Relaxed structures: Al0.625Ga0.375P0.375Sb0.625/InP on InP(110)

Each layer is strained to the substrate's lattice, and an alloy is one quasirandom cell.

Bulk Al0.625Ga0.375P0.375Sb0.625, strained in its (110) plane (10 Al, 6 Ga, 6 P and 10 Sb atoms), relaxed in r2SCAN+rVV10:
32
Lattice="8.3226 0 0 0 11.77 0 0 0 8.3125" pbc="T T T"
Ga 4.171 11.683 1.036
P 2.016 4.51 1.117
Sb 6.268 4.495 1.091
Al 0.144 6.035 1.056
Sb 2.036 10.228 1.062
Sb 6.304 10.216 1.093
Al 0.008 0.099 1.212
Al 3.982 5.897 1.211
Al 1.929 2.979 2.988
P 0.071 1.473 3.134
Sb 4.122 1.459 3.119
Al 6.421 2.813 3.137
P 0.047 7.362 3.116
P 4.098 7.36 3.115
Al 6.236 8.549 3.108
Ga 2.069 8.729 3.221
Ga 4.146 5.969 5.027
Ga 0.15 11.742 5.04
Sb 6.296 4.511 5.135
P 2.018 10.212 5.131
Sb 6.272 10.23 5.147
Sb 2.038 4.473 5.166
Al 0.029 6.141 5.191
Ga 3.978 11.596 5.181
Ga 1.943 8.864 7.124
Al 6.228 2.978 7.245
Sb 0.049 1.468 7.258
Sb 4.091 1.452 7.262
P 0.079 7.357 7.277
Sb 4.125 7.361 7.264
Al 6.436 8.701 7.285
Al 2.071 3.147 7.452

A superlattice of the two layers (20 Al, 12 Ga, 32 In, 44 P and 20 Sb atoms), relaxed in r2SCAN:
128
Lattice="8.3226 0 0 0 11.77 0 0 0 33.2703" pbc="T T T"
Ga 4.163 0.098 0.93
Al 0.005 0.239 1.082
P 2.048 4.572 1.13
Sb 6.247 4.556 1.146
Al 0.139 6.027 1.147
Al 3.996 5.998 1.144
Sb 2.054 10.373 1.101
Sb 6.275 10.37 1.072
Al 1.939 3.077 2.998
P 0.079 1.557 3.07
Sb 4.125 1.559 3.089
P 0.048 7.474 3.118
P 4.102 7.471 3.057
Al 6.236 8.673 3.082
Al 6.425 2.886 3.171
Ga 2.076 8.851 3.236
Ga 0.155 0.069 4.994
Ga 4.149 6.077 4.975
Sb 6.301 4.619 5.143
Sb 6.278 10.328 5.14
Ga 3.98 11.686 5.142
Sb 2.033 4.591 5.158
Al 0.026 6.262 5.192
P 2.019 10.309 5.151
Ga 1.95 8.964 7.146
Sb 0.052 1.575 7.212
Sb 4.095 1.556 7.223
Sb 4.133 7.46 7.226
Al 6.23 3.085 7.255
P 0.077 7.468 7.277
Al 6.437 8.811 7.288
Al 2.075 3.25 7.432
Ga 4.173 0.033 9.325
Al 0.145 6.133 9.348
P 2.019 4.613 9.405
Sb 6.272 4.593 9.424
Sb 2.041 10.342 9.389
Sb 6.302 10.327 9.414
Al 0.007 0.213 9.481
Al 3.986 5.998 9.481
Al 1.927 3.105 11.288
P 0.073 1.589 11.4
Sb 4.121 1.582 11.41
P 0.049 7.466 11.39
P 4.101 7.456 11.381
Al 6.237 8.643 11.427
Al 6.425 2.929 11.489
Ga 2.074 8.835 11.549
Ga 0.142 0.065 13.275
Ga 4.153 6.065 13.286
Ga 3.993 11.685 13.44
Sb 2.023 4.591 13.477
Sb 6.302 4.608 13.521
Al 0.013 6.276 13.465
P 2.02 10.317 13.471
Sb 6.279 10.326 13.47
Sb 0.022 1.516 15.482
Sb 4.137 1.507 15.531
P 0.032 7.547 15.504
Sb 4.154 7.524 15.468
Ga 1.954 8.995 15.521
Al 2.081 3.111 15.678
Al 6.239 3.076 15.664
Al 6.409 8.907 15.701
In 0.01 5.901 17.549
P 6.268 4.357 17.631
P 2.057 10.154 17.596
P 2.056 4.361 17.657
In 4.156 5.802 17.675
P 6.271 10.154 17.688
In 0.007 11.649 17.738
In 4.16 11.597 17.726
In 2.076 2.841 19.729
In 6.248 2.853 19.715
P 8.321 7.232 19.731
In 2.075 8.696 19.701
P 4.164 1.366 19.758
P 8.32 1.373 19.788
P 4.162 7.238 19.78
In 6.246 8.699 19.773
P 2.083 4.293 21.83
P 6.237 4.299 21.816
In 0.002 5.76 21.821
P 2.082 10.188 21.786
P 6.238 10.196 21.835
In 4.157 11.676 21.849
In 4.157 5.772 21.861
In 0.002 11.663 21.864
P 0 1.362 23.947
P 4.157 1.366 23.934
In 2.077 2.84 23.927
In 6.241 2.835 23.902
P 0 7.239 23.907
P 4.157 7.245 23.94
In 2.077 8.72 23.878
In 6.242 8.715 23.909
P 2.076 4.306 26.018
P 6.241 4.312 25.979
In 4.157 5.783 26.036
In 8.322 5.787 26.016
P 2.076 10.184 25.969
P 6.242 10.189 25.986
In -0.001 11.661 26.032
In 4.157 11.655 26.008
In 6.241 2.828 28.045
P 8.316 1.347 28.131
P 4.162 1.352 28.092
In 2.077 2.817 28.093
P 4.161 7.258 28.123
P 8.317 7.25 28.115
In 2.074 8.723 28.053
In 6.242 8.735 28.07
P 6.236 4.312 30.105
P 2.078 10.197 30.131
P 2.082 4.308 30.164
In 0.001 5.761 30.204
In 4.155 5.776 30.21
P 6.236 10.189 30.162
In 4.152 11.678 30.2
In 0.002 11.671 30.251
In 6.234 2.878 32.192
In 6.248 8.644 32.186
In 2.071 8.686 32.164
P 0.019 1.441 32.326
P 4.133 1.429 32.263
In 2.078 2.975 32.325
P 0.023 7.187 32.332
P 4.133 7.191 32.345
